Relaxed point defects in LiCd2TlTe4 (I-42m)

Each is one defect in a periodic cell, named by the atoms that it adds and removes. Nearby atoms may have rearranged, and its site needn't be the most stable one. Unless it was free, the lattice is the bulk crystal's, which may come from another functional.

One Cd vacancy (Cd15Li8Te32Tl8), relaxed in r2SCAN+rVV10:
63
Lattice="-12.9668 0 0 0 -12.9668 0 19.4503 19.4503 12.9769" pbc="T T T"
Tl -9.759 -3.255 0.01
Tl -3.208 -3.228 0.01
Tl -9.807 -9.829 0.096
Tl -3.16 -9.622 0.096
Li -0.083 -6.603 0.123
Li 0.083 0.12 0.123
Te -8.055 -8.052 1.579
Te -4.883 -4.932 1.617
Te 1.552 -4.948 1.624
Te -8.083 -1.552 1.617
Te -1.552 -1.535 1.624
Te -4.911 1.568 1.579
Te -1.41 -8.297 1.874
Te 1.41 1.814 1.874
Cd -3.138 -6.529 3.197
Cd -6.483 -3.242 3.244
Cd 3.138 0.045 3.197
Cd -6.483 3.242 3.222
Cd 3.196 -6.587 3.291
Cd 0 -3.242 3.267
Cd -3.196 0.104 3.291
Te -1.428 1.832 4.615
Te 1.428 4.652 4.615
Te -1.674 -4.814 4.91
Te 4.794 -4.842 4.871
Te 1.674 -1.67 4.91
Te -4.794 -1.642 4.871
Te 4.777 1.689 4.864
Te -4.777 4.794 4.864
Tl -0.104 0.081 6.392
Li -3.122 3.159 6.365
Li 3.122 3.324 6.365
Tl 0.104 6.402 6.392
Tl 6.47 0.034 6.479
Tl 6.497 6.449 6.479
Li 3.248 9.716 6.495
Li 9.718 9.735 6.495
Te 1.673 1.679 8.051
Te 8.194 1.704 8.071
Te 4.773 4.78 8.071
Te 11.294 4.805 8.051
Te 1.676 8.14 8.093
Te 8.149 8.157 8.096
Te 4.817 11.293 8.096
Te 11.291 11.31 8.093
Cd 6.483 3.242 9.733
Cd 12.967 3.242 9.695
Cd 3.265 6.494 9.748
Cd 9.736 6.461 9.717
Cd 12.967 9.725 9.733
Cd 3.231 12.99 9.717
Cd 9.702 12.956 9.748
Cd 6.483 9.725 9.77
Te 14.535 4.908 11.369
Te 8.022 4.952 11.394
Te 11.382 8.049 11.373
Te 4.92 8.052 11.414
Te 8.046 11.398 11.414
Te 14.552 11.401 11.373
Te 4.945 14.498 11.394
Te 11.399 14.543 11.369
Li 12.957 6.477 12.971
Li 12.976 12.974 12.971
